Relaxed structures: F-43m GaAs(110) on R-3 CaSnF6(01-12)

4 cells of GaAs(110) on 3 of CaSnF6(01-12), with [001] along [01-1-1]; the film is strained by +4.2% and −2.8% in the plane and −0.9% along its normal. The learned potential PET-MAD placed the film on the substrate, for up to three pairs of terminations. DFT then relaxed up to 6 Å on each side of the interface, with the rest of the substrate held and the rest of the film rigid, and the same atoms of each slab alone.

The strained slab of F-43m GaAs(110) alone (48 As and 48 Ga atoms), relaxed in r2SCAN+rVV10:
96
Lattice="0 5.8886 0 -15.5289 0 0 0 0 35.84" pbc="T T F"
As -15.287 0.29 6.822
As -11.404 0.291 6.822
As -7.523 0.291 6.822
As -3.641 0.291 6.822
Ga -13.345 1.526 7.503
Ga -9.463 1.527 7.501
Ga -5.581 1.527 7.502
Ga -1.699 1.526 7.503
Ga -15.28 4.891 8.935
Ga -11.398 4.891 8.935
Ga -7.516 4.891 8.934
Ga -3.634 4.891 8.935
As -13.34 3.404 9.031
As -9.458 3.403 9.03
As -5.576 3.403 9.03
As -1.694 3.404 9.031
As -15.279 0.423 10.982
As -11.397 0.423 10.982
As -7.515 0.423 10.982
As -3.633 0.423 10.982
Ga -13.337 1.919 11.01
Ga -9.455 1.919 11.01
Ga -5.573 1.919 11.01
Ga -1.691 1.919 11.01
As -13.338 3.389 12.973
As -9.456 3.389 12.973
As -5.574 3.389 12.973
As -1.692 3.389 12.973
Ga -15.279 4.874 12.973
Ga -11.397 4.874 12.973
Ga -7.515 4.874 12.973
Ga -3.632 4.874 12.973
As -15.279 0.445 14.952
As -11.397 0.445 14.952
As -7.515 0.445 14.952
As -3.633 0.445 14.952
Ga -13.338 1.93 14.952
Ga -9.456 1.93 14.952
Ga -5.574 1.93 14.952
Ga -1.691 1.93 14.952
As -13.338 3.389 16.931
As -9.456 3.389 16.931
As -5.574 3.389 16.931
As -1.692 3.389 16.931
Ga -15.279 4.874 16.931
Ga -11.397 4.874 16.931
Ga -7.515 4.874 16.931
Ga -3.632 4.874 16.931
As -15.279 0.445 18.91
As -11.397 0.445 18.91
As -7.515 0.445 18.91
As -3.633 0.445 18.91
Ga -13.338 1.93 18.91
Ga -9.456 1.93 18.91
Ga -5.574 1.93 18.91
Ga -1.691 1.93 18.91
As -13.338 3.389 20.89
As -9.456 3.389 20.89
As -5.574 3.389 20.89
As -1.692 3.389 20.89
Ga -15.279 4.874 20.89
Ga -11.397 4.874 20.89
Ga -7.515 4.874 20.89
Ga -3.632 4.874 20.89
As -15.279 0.445 22.869
As -11.397 0.445 22.869
As -7.515 0.445 22.869
As -3.633 0.445 22.869
Ga -13.338 1.93 22.869
Ga -9.456 1.93 22.869
Ga -5.574 1.93 22.869
Ga -1.691 1.93 22.869
Ga -15.278 4.863 24.831
Ga -11.396 4.863 24.831
Ga -7.514 4.863 24.831
Ga -3.632 4.863 24.831
As -13.338 3.368 24.86
As -9.456 3.368 24.86
As -5.574 3.368 24.86
As -1.691 3.368 24.86
As -15.281 0.46 26.811
As -11.399 0.46 26.811
As -7.517 0.46 26.811
As -3.635 0.46 26.811
Ga -13.339 1.947 26.906
Ga -9.456 1.947 26.906
Ga -5.574 1.947 26.906
Ga -1.692 1.947 26.906
Ga -15.286 4.47 28.34
Ga -11.404 4.47 28.34
Ga -7.522 4.47 28.34
Ga -3.639 4.47 28.34
As -13.346 3.235 29.018
As -9.463 3.235 29.018
As -5.581 3.235 29.018
As -1.699 3.235 29.018
